Relaxed structures from a DFT study of Co on Si's site in SiC (P63mc); 4H polytype, hexagonal (h) Si site

They can include metastable forms, forms that only their symmetry keeps from distorting, and reference structures, such as a clean host or a free molecule. Many lattices were held, and may come from another functional.

A supercell with the defect (36 C, 1 Co and 35 Si atoms, charge +1), relaxed in r2SCAN:
72
Lattice="9.228 0 0 4.614 7.9917 0 0 0 10.0714" pbc="T T T"
C 1.54 2.664 1.883
C 4.613 2.667 1.886
C 7.688 2.665 1.883
C 3.078 5.326 1.886
C 6.149 5.326 1.886
C 9.228 5.332 1.885
C 4.613 7.989 1.883
C 7.694 7.989 1.885
C 10.761 7.989 1.885
Si 3.084 1.753 2.536
Si 6.144 1.753 2.535
Co 9.228 1.776 2.501
Si 4.614 4.44 2.528
Si 7.705 4.458 2.536
Si 10.75 4.457 2.535
Si 6.175 7.109 2.535
Si 9.228 7.104 2.52
Si 12.28 7.107 2.536
C 3.082 1.773 4.415
C 6.146 1.773 4.414
C 9.228 1.776 4.397
C 4.614 4.44 4.416
C 7.688 4.447 4.415
C 10.766 4.446 4.414
C 6.157 7.1 4.414
C 9.228 7.104 4.41
C 12.298 7.099 4.415
Si 1.556 2.674 5.02
Si 4.614 2.666 5.042
Si 7.672 2.674 5.02
Si 3.077 5.326 5.042
Si 6.149 5.327 5.042
Si 9.228 5.333 5.043
Si 4.613 7.971 5.02
Si 7.694 7.989 5.043
Si 10.761 7.989 5.043
C 9.228 0.005 6.911
C 4.614 2.663 6.927
C 7.694 2.661 6.911
C 10.762 2.661 6.911
C 3.075 5.328 6.927
C 6.152 5.328 6.927
C 9.228 5.33 6.924
C 7.692 7.99 6.924
C 10.763 7.99 6.924
Si 1.541 0.886 7.539
Si 7.686 0.886 7.539
Si 3.076 3.551 7.549
Si 6.152 3.552 7.549
Si 9.228 3.555 7.539
Si 4.613 6.216 7.549
Si 4.614 0.887 7.555
Si 7.69 6.216 7.555
Si 10.765 6.216 7.555
C 1.54 0.886 9.435
C 4.613 0.887 9.448
C 7.687 0.887 9.435
C 9.228 3.555 9.435
C 7.69 6.216 9.448
C 10.765 6.216 9.448
C 3.074 3.551 9.452
C 6.153 3.551 9.452
C 4.613 6.218 9.452
Si 9.227 0.015 10.044
Si 7.703 2.657 10.044
Si 10.753 2.655 10.044
Si 4.614 2.659 10.069
Si 6.156 5.33 10.069
Si 9.228 5.33 10.066
Si 12.299 5.33 10.069
Si 7.692 7.99 10.066
Si 10.764 7.99 10.066

A supercell with the defect (128 C, 1 Co and 127 Si atoms, charge +1), relaxed in r2SCAN:
256
Lattice="12.304 0 0 6.152 10.6556 0 0 0 20.1428" pbc="T T T"
Si 6.151 5.327 0
Si 9.229 5.328 0
Si 7.692 7.992 0
C 12.301 0.002 1.886
C 1.542 2.666 1.885
C 4.611 2.666 1.887
C 7.694 2.666 1.887
C 10.765 2.66 1.886
C 3.076 5.325 1.887
C 6.153 5.328 1.889
C 9.23 5.324 1.888
C 12.303 5.333 1.887
C 4.617 7.995 1.887
C 7.688 7.996 1.888
C 10.765 7.991 1.887
C 13.84 7.991 1.887
C 9.232 10.651 1.887
C 12.303 10.654 1.887
C 15.372 10.65 1.886
Si 3.087 1.753 2.537
Si 6.153 1.768 2.526
Si 9.221 1.752 2.536
Co 12.309 1.78 2.503
Si 4.616 4.441 2.525
Si 7.692 4.442 2.524
Si 10.776 4.457 2.533
Si 13.829 4.461 2.536
Si 6.154 7.105 2.523
Si 9.231 7.106 2.522
Si 12.303 7.111 2.521
Si 15.375 7.109 2.525
Si 7.71 9.769 2.533
Si 10.772 9.763 2.521
Si 13.835 9.763 2.521
Si 16.894 9.773 2.535
C 3.086 1.775 4.417
C 6.154 1.776 4.414
C 9.222 1.774 4.416
C 12.307 1.778 4.399
C 4.616 4.441 4.414
C 7.692 4.441 4.414
C 10.766 4.448 4.415
C 13.845 4.449 4.416
C 6.154 7.105 4.414
C 9.23 7.105 4.412
C 12.305 7.106 4.413
C 15.381 7.106 4.413
C 7.697 9.764 4.414
C 10.768 9.768 4.413
C 13.843 9.768 4.413
C 16.913 9.764 4.416
Si 6.152 -0.001 5.042
Si 1.558 2.676 5.026
Si 4.621 2.667 5.043
Si 7.685 2.667 5.042
Si 10.748 2.675 5.025
Si 3.082 5.333 5.043
Si 6.153 5.329 5.041
Si 9.224 5.333 5.042
Si 12.304 5.334 5.046
Si 4.614 7.987 5.042
Si 7.692 7.986 5.042
Si 10.767 7.992 5.041
Si 13.842 7.993 5.042
Si 6.153 10.635 5.024
Si 9.234 10.652 5.046
Si 15.375 10.653 5.047
C 3.077 -0.001 6.925
C 6.152 0 6.925
C 9.227 -0.001 6.926
C 12.304 0.005 6.912
C 4.615 2.664 6.925
C 7.689 2.664 6.924
C 10.77 2.662 6.913
C 13.838 2.662 6.913
C 3.076 5.329 6.924
C 6.152 5.328 6.925
C 9.228 5.329 6.924
C 12.304 5.329 6.925
C 4.613 7.991 6.924
C 7.691 7.991 6.924
C 10.766 7.992 6.925
C 13.842 7.992 6.925
Si 1.539 0.887 7.552
Si 4.615 0.887 7.559
Si 7.688 0.887 7.559
Si 10.764 0.887 7.552
Si 3.078 3.553 7.554
Si 6.151 3.552 7.559
Si 9.225 3.553 7.553
Si 12.303 3.553 7.552
Si 4.614 6.215 7.559
Si 7.688 6.215 7.559
Si 10.764 6.216 7.559
Si 13.842 6.216 7.559
Si 6.151 8.876 7.553
Si 9.228 8.878 7.559
Si 12.303 8.879 7.559
Si 15.378 8.878 7.559
C 1.536 0.887 9.443
C 4.612 0.886 9.448
C 7.688 0.886 9.448
C 10.764 0.886 9.443
C 3.073 3.549 9.445
C 9.228 3.549 9.444
C 12.302 3.55 9.443
C 6.15 3.55 9.449
C 4.612 6.214 9.449
C 7.688 6.214 9.449
C 10.764 6.214 9.448
C 13.84 6.214 9.448
C 6.15 8.88 9.444
C 9.226 8.878 9.448
C 12.302 8.878 9.449
C 15.378 8.878 9.448
Si -0.001 0 10.07
Si 3.075 -0.001 10.072
Si 9.227 -0.001 10.072
Si 1.537 2.663 10.07
Si 4.613 2.663 10.072
Si 7.689 2.663 10.072
Si 10.766 2.663 10.07
Si 3.075 5.327 10.072
Si 6.151 5.327 10.074
Si 9.227 5.327 10.072
Si 12.303 5.327 10.072
Si 4.613 7.991 10.072
Si 7.689 7.991 10.072
Si 10.765 7.991 10.074
Si 13.841 7.991 10.074
Si 12.303 10.654 10.074
C 0 0 11.957
C 3.075 0 11.958
C 6.152 0 11.959
C 9.228 0 11.958
C 1.538 2.664 11.957
C 4.614 2.664 11.959
C 7.69 2.664 11.959
C 10.766 2.664 11.957
C 3.076 5.327 11.959
C 6.152 5.328 11.96
C 9.228 5.327 11.959
C 12.304 5.327 11.958
C 4.614 7.992 11.959
C 7.689 7.992 11.959
C 10.766 7.991 11.959
C 13.842 7.991 11.959
Si 3.077 1.777 12.588
Si 6.153 1.777 12.589
Si 9.229 1.777 12.588
Si 12.305 1.777 12.587
Si 4.615 4.441 12.59
Si 7.691 4.44 12.59
Si 10.767 4.441 12.588
Si 13.843 4.441 12.588
Si 6.153 7.104 12.59
Si 9.228 7.104 12.589
Si 12.305 7.104 12.589
Si 15.381 7.104 12.589
Si 7.691 9.768 12.588
Si 10.767 9.768 12.589
Si 13.843 9.768 12.588
Si 16.919 9.768 12.588
C 3.078 1.778 14.482
C 6.154 1.778 14.484
C 9.23 1.778 14.482
C 12.306 1.778 14.481
C 4.616 4.442 14.484
C 7.692 4.442 14.484
C 10.768 4.442 14.482
C 13.844 4.442 14.482
C 6.154 7.106 14.484
C 9.23 7.105 14.484
C 12.306 7.106 14.483
C 15.382 7.106 14.484
C 7.692 9.769 14.482
C 10.768 9.769 14.483
C 13.844 9.769 14.482
C 16.92 9.769 14.482
Si 0.001 0.001 15.1
Si 3.078 0 15.102
Si 6.153 0.001 15.104
Si 9.228 0 15.102
Si 1.54 2.665 15.101
Si 4.615 2.665 15.104
Si 7.691 2.665 15.105
Si 10.767 2.665 15.101
Si 3.077 5.329 15.104
Si 6.153 5.329 15.106
Si 9.229 5.329 15.105
Si 12.305 5.33 15.102
Si 4.615 7.993 15.105
Si 7.691 7.993 15.105
Si 10.767 7.993 15.104
Si 13.843 7.993 15.104
C 0 0.001 16.992
C 3.078 -0.001 16.992
C 6.152 0 16.994
C 9.227 -0.001 16.992
C 1.539 2.664 16.992
C 4.614 2.664 16.996
C 7.691 2.664 16.997
C 10.766 2.664 16.992
C 3.076 5.328 16.996
C 6.153 5.328 16.997
C 9.228 5.328 16.997
C 12.304 5.33 16.992
C 4.615 7.992 16.997
C 7.69 7.992 16.997
C 10.766 7.992 16.995
C 13.842 7.992 16.994
Si 1.54 0.886 17.612
Si 4.614 0.887 17.621
Si 7.689 0.887 17.621
Si 10.762 0.886 17.612
Si 3.075 3.551 17.618
Si 6.152 3.552 17.623
Si 9.229 3.551 17.619
Si 12.304 3.554 17.612
Si 4.614 6.215 17.624
Si 7.69 6.215 17.624
Si 10.766 6.216 17.622
Si 13.841 6.216 17.621
Si 6.152 8.881 17.62
Si 9.228 8.879 17.622
Si 12.303 8.879 17.622
Si 15.378 8.879 17.621
C 1.539 0.885 19.511
C 4.612 0.886 19.519
C 7.688 0.886 19.519
C 10.76 0.884 19.51
C 3.073 3.55 19.523
C 9.228 3.549 19.525
C 6.15 3.55 19.521
C 12.302 3.553 19.512
C 4.612 6.215 19.522
C 7.689 6.215 19.523
C 10.764 6.214 19.519
C 13.84 6.214 19.519
C 6.151 8.881 19.525
C 9.226 8.878 19.519
C 12.302 8.878 19.519
C 15.377 8.878 19.519
Si 12.302 0.015 20.117
Si 4.614 2.66 20.139
Si 7.689 2.66 20.14
Si 10.777 2.654 20.117
Si 13.83 2.657 20.115
Si 12.303 5.331 20.138
Si 15.377 5.329 20.14
Si 10.766 7.991 20.14
Si 13.84 7.991 20.14
Si 16.914 7.993 20.14
Si 9.231 10.652 20.138
Si 12.303 10.653 20.14
Si 15.375 10.652 20.137

A supercell with the defect (36 C, 1 Co and 35 Si atoms, charge +1), relaxed in HSE06 with r2SCAN's correction to the forces for the k-mesh:
72
Lattice="9.2062 0 0 4.6031 7.9728 0 0 0 10.0483" pbc="T T T"
C 9.206 0.005 1.883
C 4.603 2.66 1.883
C 7.677 2.654 1.885
C 10.737 2.654 1.884
C 3.071 5.313 1.883
C 6.135 5.313 1.883
C 9.206 5.319 1.882
C 7.676 7.969 1.881
C 10.736 7.97 1.882
Si 3.081 1.749 2.532
Si 6.132 1.75 2.532
Co 9.21 1.773 2.493
Si 4.605 4.431 2.524
Si 7.689 4.451 2.533
Si 10.727 4.45 2.532
Si 6.164 7.093 2.531
Si 9.209 7.089 2.515
Si 12.253 7.093 2.532
C 3.082 1.775 4.407
C 6.137 1.775 4.406
C 9.212 1.779 4.375
C 4.609 4.435 4.408
C 7.676 4.443 4.407
C 10.747 4.443 4.406
C 6.149 7.089 4.406
C 9.212 7.093 4.401
C 12.275 7.088 4.407
Si 3.076 0 5.033
Si 6.136 0 5.033
Si 1.555 2.671 5.008
Si 4.606 2.663 5.033
Si 7.656 2.672 5.008
Si 3.073 5.317 5.033
Si 6.137 5.318 5.033
Si 9.209 5.324 5.033
Si 4.605 7.956 5.008
C 9.207 0.005 6.894
C 4.604 2.657 6.913
C 7.677 2.655 6.894
C 10.736 2.655 6.894
C 3.069 5.315 6.913
C 6.138 5.315 6.914
C 9.207 5.318 6.91
C 7.675 7.971 6.909
C 10.739 7.971 6.91
Si 1.535 0.881 7.523
Si 4.601 0.883 7.539
Si 7.667 0.882 7.523
Si 3.066 3.54 7.533
Si 6.136 3.541 7.534
Si 9.204 3.544 7.523
Si 4.6 6.2 7.534
Si 7.67 6.199 7.539
Si 10.738 6.199 7.539
C 1.53 0.879 9.414
C 4.597 0.88 9.428
C 7.663 0.879 9.414
C 3.06 3.536 9.432
C 6.134 3.536 9.432
C 9.2 3.541 9.414
C 4.597 6.198 9.432
C 7.666 6.196 9.428
C 10.734 6.196 9.428
Si 9.202 0.013 10.02
Si 7.683 2.648 10.021
Si 10.724 2.647 10.02
Si 4.6 2.65 10.046
Si 6.138 5.315 10.046
Si 9.203 5.315 10.043
Si 12.268 5.315 10.046
Si 7.671 7.969 10.043
Si 10.735 7.969 10.043

A supercell with the defect (36 C, 1 Co and 35 Si atoms, charge +1), relaxed in PBEsol with r2SCAN's correction to the forces for the k-mesh:
72
Lattice="9.2371 0 0 4.6185 7.9995 0 0 0 10.0796" pbc="T T T"
C 9.236 0.008 1.891
C 4.618 2.669 1.889
C 7.706 2.662 1.89
C 10.767 2.66 1.891
C 3.082 5.331 1.889
C 6.155 5.33 1.889
C 9.237 5.337 1.887
C 7.702 7.997 1.887
C 10.772 7.996 1.887
Si 3.088 1.757 2.54
Si 6.155 1.756 2.539
Co 9.238 1.778 2.503
Si 4.621 4.446 2.532
Si 7.717 4.463 2.539
Si 10.762 4.461 2.539
Si 6.183 7.119 2.539
Si 9.239 7.112 2.522
Si 12.295 7.117 2.54
C 3.093 1.781 4.421
C 6.158 1.781 4.419
C 9.244 1.784 4.387
C 4.625 4.45 4.422
C 7.703 4.458 4.421
C 10.784 4.457 4.419
C 6.17 7.113 4.42
C 9.243 7.117 4.414
C 12.316 7.112 4.421
Si 3.087 0.001 5.048
Si 6.156 0.001 5.048
Si 1.559 2.679 5.022
Si 4.623 2.673 5.048
Si 7.685 2.679 5.022
Si 3.084 5.335 5.048
Si 6.159 5.336 5.048
Si 9.24 5.342 5.048
Si 4.621 7.985 5.022
C 9.238 0.005 6.916
C 4.619 2.666 6.936
C 7.703 2.663 6.916
C 10.773 2.664 6.916
C 3.079 5.333 6.936
C 6.159 5.333 6.935
C 9.238 5.336 6.931
C 7.701 7.998 6.931
C 10.775 7.998 6.931
Si 1.54 0.884 7.546
Si 7.692 0.885 7.546
Si 9.236 3.557 7.546
Si 4.617 0.885 7.563
Si 3.076 3.552 7.557
Si 6.158 3.552 7.556
Si 4.616 6.221 7.556
Si 7.697 6.22 7.563
Si 10.774 6.22 7.562
C 1.535 0.881 9.444
C 7.687 0.882 9.443
C 9.231 3.553 9.443
C 4.611 0.882 9.457
C 3.069 3.548 9.462
C 6.154 3.548 9.462
C 4.611 6.22 9.462
C 7.691 6.217 9.457
C 10.769 6.217 9.457
Si 9.232 0.015 10.055
Si 4.615 2.659 10.078
Si 7.709 2.656 10.055
Si 10.758 2.655 10.056
Si 6.158 5.333 10.078
Si 9.233 5.333 10.075
Si 12.307 5.333 10.078
Si 7.695 7.996 10.075
Si 10.771 7.996 10.075
